Relaxed structures from a DFT study of a stack of SiO2 on Si(001) (model 4)

They can include metastable forms and reference structures, such as a clean host or a free molecule. Learned potentials proposed many of the starting structures, and made any amorphous part.

A periodic cell (H6O109Si165), relaxed in r2SCAN:
280
Lattice="11.5491 0 0 0 11.5491 0 0.6552 -0.0234 34.7783" pbc="T T T"
Si 10.501 0.014 0.223
O 7.769 7.346 0.254
Si 6.176 11.212 0.359
O 9.933 1.503 0.523
Si 6.215 7.724 0.54
Si 1.32 0.004 0.772
Si 1.334 3.954 0.791
O 6.248 1.201 0.891
Si 10.491 4.205 0.925
O 5.554 6.346 1.083
Si 1.498 7.695 1.05
Si 10.652 7.715 1.055
O 9.708 10.757 1.387
O 5.913 3.774 1.664
Si 1.874 1.952 2.016
Si 9.829 2.267 2.007
Si 6.007 9.551 2.021
Si 5.982 2.2 2.166
Si 1.996 5.725 2.227
Si 1.949 9.696 2.154
Si 5.856 5.299 2.292
Si 9.956 5.917 2.35
Si 9.887 9.45 2.362
Si 3.917 1.883 3.329
Si 4.009 9.599 3.349
Si 7.934 1.948 3.442
Si 0.09 1.922 3.529
Si 7.884 5.726 3.48
Si 7.849 9.509 3.514
Si 3.931 5.633 3.577
Si 0.209 9.632 3.731
Si 0.224 5.754 3.761
Si 3.985 7.67 4.791
Si 4.002 11.521 4.753
Si 7.894 11.522 4.786
Si 3.929 3.706 4.882
Si 7.912 3.818 4.878
Si 7.819 7.618 4.892
Si 0.16 0.044 4.964
Si 0.148 3.778 4.983
Si 0.204 7.693 5.045
Si 5.938 11.54 6.141
Si 5.92 3.787 6.178
Si 5.882 7.656 6.211
Si 2.133 11.536 6.24
Si 2.078 3.756 6.314
Si 9.771 3.81 6.307
Si 2.155 7.681 6.306
Si 9.752 7.659 6.268
Si 9.754 11.527 6.256
Si 5.918 9.608 7.541
Si 5.939 1.885 7.568
Si 9.758 1.881 7.642
Si 2.113 5.721 7.623
Si 5.901 5.717 7.557
Si 9.774 5.744 7.631
Si 2.118 9.618 7.634
Si 9.76 9.589 7.607
Si 2.108 1.861 7.67
Si 7.824 5.738 8.938
Si 7.825 9.585 8.939
Si 4.047 1.898 8.989
Si 7.832 1.892 8.98
Si 11.699 1.868 8.987
Si 4.027 5.716 8.982
Si 11.715 5.734 8.963
Si 4.044 9.611 8.988
Si 11.701 9.581 8.96
Si 7.842 3.838 10.323
Si 11.705 3.814 10.333
Si 11.713 7.647 10.326
Si 4.035 7.651 10.329
Si 7.835 7.654 10.307
Si 7.83 11.496 10.306
Si 11.678 11.496 10.336
Si 4.038 3.816 10.369
Si 4.039 11.536 10.354
Si 2.083 3.809 11.695
Si 5.965 3.839 11.736
Si 9.766 3.846 11.688
Si 2.098 7.626 11.68
Si 5.947 7.64 11.715
Si 9.767 7.65 11.667
Si 2.074 11.497 11.659
Si 5.96 11.528 11.719
Si 9.734 11.513 11.679
Si 2.05 1.866 13.016
Si 9.702 1.913 13.022
Si 2.097 9.563 13.001
Si 5.923 9.581 13.037
Si 9.765 9.575 13.014
Si 6.019 1.913 13.078
Si 2.097 5.717 13.09
Si 5.974 5.741 13.14
Si 9.774 5.758 13.09
Si 4.032 1.806 14.284
Si 11.62 1.889 14.331
Si 11.718 9.593 14.329
Si 3.994 9.506 14.387
Si 7.846 9.612 14.37
Si 4.025 5.69 14.475
Si 7.898 5.777 14.548
Si 11.704 5.769 14.452
Si 7.897 1.999 14.563
Si 3.979 3.656 15.687
Si 11.612 3.783 15.727
Si 4.053 11.453 15.666
Si 7.926 11.508 15.744
Si 11.697 11.516 15.671
Si 3.985 7.627 15.825
Si 11.702 7.747 15.778
Si 7.834 7.771 15.819
Si 8.005 3.941 16.078
Si 2.108 0.285 16.895
Si 2.018 3.362 16.866
Si 5.983 0.043 17.017
Si 9.776 8.139 17.09
Si 9.842 11.257 17.084
O 6.789 3.998 17.213
Si 5.912 7.601 17.176
Si 2.042 7.709 17.174
O 2.047 1.828 17.447
Si 5.436 3.113 17.43
Si 9.963 3.965 17.417
O 5.939 1.579 17.54
O 9.836 9.698 17.62
H 5.948 6.259 17.811
O 1.977 4.328 18.166
O 2.161 10.892 18.209
O 6.069 10.64 18.35
O 9.911 0.711 18.379
O 9.751 7.202 18.428
Si 1.86 5.879 18.596
O 4.64 3.322 18.832
Si 2.441 9.414 18.802
Si 5.592 9.174 18.876
Si 9.838 2.223 18.994
Si 10.36 5.79 18.974
O 4.004 9.247 19.191
O 0.394 6.005 19.291
O 3.125 6.109 19.565
O 8.424 2.374 19.782
O 11.022 2.482 20.089
O 1.633 9.442 20.21
O 6.332 8.807 20.281
H 10.165 9.604 20.32
Si 4.574 2.808 20.372
O 9.658 5.53 20.414
O 5.433 6.363 20.719
O 0.902 0.446 20.778
O 3.604 1.584 20.822
O 6.027 2.257 20.767
Si 3.962 5.72 20.874
Si 7.559 2.426 21.142
O 4.114 4.137 21.172
Si 6.329 7.566 21.329
Si 11.7 1.75 21.364
Si 1.377 10.555 21.37
O 7.832 7.059 21.539
Si 9.303 6.431 21.722
Si 10.35 9.252 21.729
O 7.716 3.833 21.936
O 10.365 7.633 21.915
O 3.114 6.358 22.076
O 8.021 1.277 22.189
O 1.014 2.826 22.23
O 2.733 10.944 22.175
Si 3.625 0.766 22.265
O 11.757 9.884 22.279
O 10.612 1.137 22.379
H 4.986 0.376 22.627
O 9.087 9.864 22.553
O 5.686 7.969 22.755
O 9.337 5.487 23.049
Si 9.277 1.388 23.223
Si 8.439 4.171 23.345
O 3.046 1.772 23.415
Si 1.92 2.923 23.593
Si 2.847 5.985 23.612
O 9.308 2.892 23.834
O 2.559 4.402 23.782
O 1.554 6.863 24.05
Si 8.738 10.251 24.079
Si 5.391 7.541 24.283
O 7.154 10.151 24.342
O 9.165 0.25 24.356
O 4.199 6.447 24.407
O 7.339 4.451 24.498
O 1.044 2.638 24.937
O 6.75 6.94 24.954
O 9.546 9.221 25.012
O 5.033 8.868 25.142
Si 0.915 7.07 25.51
Si 6.115 10.006 25.568
Si 7.238 5.569 25.65
O 11.168 6.111 25.732
O 11.963 8.587 25.834
O 5.216 2.417 25.914
O 5.308 11.37 25.86
H 5.456 3.295 26.23
Si 10.465 9.042 26.32
O 8.651 5.675 26.404
Si 0.932 2.308 26.513
O 2.105 6.574 26.489
Si 5.503 1.117 26.813
O 11.265 1.282 26.782
O 6.133 5.125 26.768
Si 10.056 6.251 26.914
O 6.992 9.551 26.873
O 2.286 1.588 27.011
O 10.386 10.401 27.149
O 9.892 7.832 27.244
O 7.013 1.059 27.387
O 0.71 3.628 27.422
Si 10.652 0.257 27.867
O 2.698 10.694 27.923
Si 2.597 6.596 28.017
O 4.529 1.029 28.127
Si 5.726 5.925 28.131
O 4.133 6.125 28.14
Si 2.942 0.732 28.2
O 10.579 5.46 28.224
O 6.567 7.306 28.228
O 4.869 9.246 28.231
Si 6.444 8.923 28.259
O 9.343 0.953 28.486
O 2.461 8.12 28.519
Si 11.919 4.636 28.638
Si 7.816 1.351 28.747
Si 3.354 9.442 28.698
O 1.634 5.628 28.875
O 7.629 2.919 29.11
O 11.631 11.454 29.099
O 6.179 5.088 29.42
O 7.227 9.534 29.532
O 2.298 1.102 29.659
O 7.246 0.537 30.016
O 11.657 3.895 30.038
Si 6.736 3.764 30.148
Si 0.945 0.46 30.337
O 3.434 9.757 30.264
O 5.445 2.958 30.718
H 7.083 6.864 30.749
Si 7.303 10.638 30.727
O 11.6 1.54 31.131
O 7.656 4.226 31.399
O 1.321 10.805 31.361
Si 11.656 3.122 31.451
O 6.891 7.469 31.47
Si 2.54 9.768 31.594
O 8.673 10.584 31.604
O 6.032 10.517 31.716
O 2.012 8.286 32
Si 5.004 2.604 32.243
O 4.358 7.103 32.222
O 4.517 1.08 32.325
O 1.438 3.303 32.33
O 10.433 3.635 32.366
Si 5.91 7.009 32.664
O 3.587 10.231 32.731
Si 4.935 11.117 32.735
O 3.903 3.647 32.776
O 2.197 5.721 32.791
Si 2.869 7.189 32.846
Si 7.18 4.205 32.962
Si 9.215 10.313 33.11
O 6.308 2.856 33.183
Si 2.449 4.169 33.234
O 6.245 5.506 33.166
O 9.539 8.729 33.152
O 10.053 6.114 33.27
O 10.601 11.076 33.532
Si 10.008 4.517 33.666
O 6.148 8.039 33.898
O 8.441 4.172 33.951
Si 9.78 7.472 34.136
O 8.088 10.799 34.178
O 5.479 11.104 34.248
H 2.742 0.056 34.297
O 2.928 7.668 34.382

A periodic cell (H6O109Si165), relaxed in HSE06:
280
Lattice="11.5491 0 0 0 11.5491 0 0.6552 -0.0234 34.7783" pbc="T T T"
Si 10.498 0.008 0.253
O 7.783 7.351 0.292
Si 6.168 11.207 0.375
O 9.938 1.495 0.561
Si 6.228 7.716 0.576
Si 1.324 3.949 0.814
Si 1.314 11.543 0.809
O 6.225 1.188 0.923
Si 10.487 4.197 0.95
O 5.57 6.34 1.116
Si 1.486 7.695 1.092
Si 10.648 7.706 1.105
O 9.711 10.741 1.407
O 5.913 3.766 1.7
Si 1.869 1.95 2.038
Si 9.831 2.263 2.037
Si 6.002 9.548 2.042
Si 5.975 2.192 2.192
Si 1.987 5.718 2.248
Si 1.937 9.694 2.196
Si 5.856 5.289 2.323
Si 9.95 5.903 2.379
Si 9.884 9.448 2.397
Si 3.909 1.882 3.351
Si 4.005 9.597 3.372
Si 7.93 1.944 3.463
Si 7.88 5.718 3.508
Si 7.841 9.511 3.537
Si 0.091 1.921 3.553
Si 3.924 5.629 3.594
Si 0.22 5.747 3.782
Si 0.201 9.631 3.765
Si 3.979 7.667 4.805
Si 3.998 11.52 4.769
Si 7.89 11.522 4.806
Si 3.923 3.704 4.899
Si 7.909 3.811 4.899
Si 7.813 7.617 4.908
Si 0.157 0.046 4.988
Si 0.146 3.774 5.003
Si 0.197 7.686 5.064
Si 5.915 3.785 6.189
Si 5.875 7.654 6.221
Si 5.933 11.54 6.154
Si 2.075 3.754 6.329
Si 9.767 3.806 6.321
Si 2.151 7.678 6.317
Si 9.745 7.656 6.28
Si 2.131 11.536 6.255
Si 9.749 11.527 6.272
Si 5.912 9.607 7.546
Si 5.934 1.884 7.577
Si 2.11 5.72 7.63
Si 5.896 5.715 7.563
Si 9.768 5.742 7.639
Si 2.115 9.616 7.641
Si 9.756 9.586 7.614
Si 2.106 1.86 7.681
Si 9.753 1.88 7.654
Si 7.818 5.737 8.94
Si 7.819 9.582 8.94
Si 4.044 1.898 8.995
Si 7.826 1.892 8.985
Si 11.696 1.868 8.991
Si 4.024 5.715 8.986
Si 11.711 5.733 8.964
Si 4.04 9.61 8.992
Si 11.697 9.58 8.961
Si 7.836 3.838 10.321
Si 11.702 3.815 10.331
Si 4.031 7.649 10.327
Si 11.71 7.645 10.323
Si 7.829 7.652 10.304
Si 7.825 11.493 10.303
Si 11.674 11.495 10.333
Si 4.035 3.816 10.37
Si 4.035 11.535 10.352
Si 2.078 3.81 11.689
Si 5.961 3.84 11.732
Si 9.762 3.848 11.679
Si 2.094 7.624 11.674
Si 5.943 7.638 11.709
Si 9.763 7.648 11.657
Si 2.07 11.497 11.651
Si 5.957 11.527 11.712
Si 9.73 11.513 11.67
Si 2.043 1.866 13.004
Si 9.695 1.914 13.005
Si 2.095 9.563 12.987
Si 5.918 9.58 13.024
Si 9.764 9.574 12.997
Si 6.018 1.912 13.066
Si 2.093 5.717 13.082
Si 5.971 5.741 13.132
Si 9.771 5.758 13.079
Si 4.028 1.804 14.262
Si 11.611 1.892 14.312
Si 7.845 9.611 14.346
Si 11.716 9.594 14.309
Si 11.699 5.771 14.439
Si 3.99 9.504 14.371
Si 7.894 2 14.547
Si 4.022 5.69 14.461
Si 7.897 5.777 14.533
Si 4.05 11.454 15.643
Si 11.689 11.518 15.645
Si 3.971 3.652 15.663
Si 11.598 3.782 15.708
Si 7.926 11.504 15.716
Si 3.983 7.627 15.808
Si 7.832 7.777 15.794
Si 11.705 7.752 15.757
Si 7.998 3.939 16.059
Si 2.009 3.362 16.834
Si 2.1 0.288 16.863
Si 5.984 0.043 16.984
Si 9.776 8.144 17.059
Si 9.837 11.256 17.061
O 6.774 4.003 17.18
Si 5.914 7.609 17.151
Si 2.042 7.712 17.157
O 2.037 1.829 17.409
Si 5.431 3.107 17.401
Si 9.953 3.957 17.403
O 5.951 1.581 17.489
O 9.835 9.699 17.594
H 5.96 6.269 17.787
O 1.98 4.337 18.123
O 2.142 10.891 18.17
O 9.902 0.714 18.349
O 6.073 10.645 18.317
O 9.748 7.195 18.384
Si 1.853 5.878 18.571
O 4.639 3.291 18.806
Si 5.59 9.185 18.848
Si 2.438 9.425 18.775
Si 10.351 5.79 18.941
Si 9.842 2.216 18.983
O 4.003 9.266 19.145
O 0.385 5.997 19.251
O 3.107 6.102 19.55
O 8.439 2.368 19.786
O 11.034 2.465 20.068
O 1.647 9.457 20.189
O 6.316 8.816 20.257
H 10.158 9.623 20.319
Si 4.582 2.801 20.352
O 9.65 5.544 20.381
O 6.034 2.251 20.741
O 5.415 6.38 20.696
O 0.911 0.447 20.788
O 3.613 1.587 20.82
Si 3.955 5.718 20.852
Si 7.559 2.421 21.132
O 4.133 4.139 21.137
Si 6.319 7.575 21.303
Si 11.698 1.748 21.358
Si 1.39 10.553 21.361
O 7.821 7.065 21.498
Si 9.291 6.439 21.688
Si 10.356 9.255 21.723
O 7.703 3.827 21.926
O 10.351 7.637 21.89
O 3.104 6.34 22.058
O 8.011 1.278 22.186
O 1.002 2.822 22.235
O 2.746 10.94 22.163
Si 3.628 0.767 22.259
O 11.773 9.869 22.261
O 10.598 1.139 22.357
H 4.989 0.384 22.628
O 9.109 9.867 22.567
O 5.691 7.973 22.736
O 9.323 5.491 23.01
Si 9.272 1.394 23.209
Si 8.438 4.175 23.325
O 3.036 1.767 23.404
Si 1.918 2.921 23.589
Si 2.847 5.978 23.595
O 9.312 2.9 23.808
O 2.564 4.396 23.768
O 1.555 6.851 24.039
Si 8.758 10.261 24.088
O 9.167 0.265 24.348
Si 5.393 7.544 24.261
O 4.197 6.457 24.378
O 7.179 10.146 24.361
O 7.357 4.454 24.492
O 1.058 2.642 24.942
O 6.744 6.932 24.931
O 9.574 9.248 25.027
O 5.047 8.869 25.125
Si 0.923 7.063 25.5
Si 7.244 5.575 25.638
Si 6.128 9.998 25.573
O 11.172 6.114 25.725
O 11.983 8.581 25.825
O 5.217 2.408 25.906
O 5.327 11.364 25.86
H 5.463 3.284 26.216
Si 10.494 9.045 26.326
O 8.654 5.699 26.393
Si 0.934 2.303 26.513
O 2.111 6.564 26.476
Si 5.505 1.113 26.809
O 11.267 1.278 26.769
O 6.143 5.13 26.756
Si 10.064 6.256 26.906
O 6.982 9.539 26.887
O 2.278 1.578 27.019
O 9.918 7.834 27.242
O 10.43 10.391 27.171
O 7.007 1.074 27.396
O 0.706 3.615 27.428
Si 10.662 0.263 27.864
O 2.698 10.685 27.934
Si 2.602 6.583 28.002
O 4.525 1.023 28.114
Si 5.726 5.915 28.123
O 4.133 6.103 28.126
Si 2.943 0.723 28.201
O 10.581 5.455 28.211
O 6.553 7.299 28.238
Si 6.437 8.914 28.275
O 4.867 9.246 28.25
O 9.344 0.955 28.458
O 2.47 8.105 28.501
Si 11.917 4.634 28.633
Si 7.824 1.346 28.749
Si 3.35 9.429 28.704
O 1.634 5.623 28.859
O 7.638 2.905 29.139
O 11.63 11.491 29.108
O 6.176 5.067 29.402
O 7.223 9.518 29.548
O 2.314 1.093 29.664
O 7.277 0.515 30.013
O 11.657 3.909 30.04
Si 6.736 3.763 30.155
Si 0.956 0.473 30.345
O 3.412 9.727 30.27
O 5.444 2.972 30.738
Si 7.309 10.626 30.738
H 7.092 6.867 30.793
O 11.633 1.563 31.146
O 7.651 4.248 31.398
O 1.316 10.807 31.359
Si 11.675 3.145 31.456
O 6.879 7.479 31.498
Si 2.533 9.773 31.603
O 8.665 10.565 31.634
O 6.027 10.535 31.712
O 2.012 8.298 32.038
Si 5.013 2.62 32.265
O 1.459 3.339 32.324
O 4.359 7.122 32.277
O 4.531 1.098 32.35
O 10.461 3.657 32.379
Si 5.912 7.016 32.699
O 3.582 10.263 32.724
Si 4.938 11.131 32.739
O 3.914 3.651 32.819
O 2.214 5.735 32.838
Si 2.869 7.208 32.89
Si 7.191 4.218 32.962
Si 9.213 10.313 33.14
O 6.325 2.87 33.189
O 6.255 5.511 33.181
O 9.55 8.734 33.194
Si 2.458 4.18 33.259
O 10.074 6.125 33.306
O 10.595 11.083 33.56
Si 10.023 4.526 33.68
O 8.455 4.181 33.942
O 6.163 8.032 33.938
Si 9.791 7.477 34.174
O 8.088 10.802 34.206
O 5.484 11.095 34.249
H 2.746 0.016 34.341
O 2.905 7.691 34.422
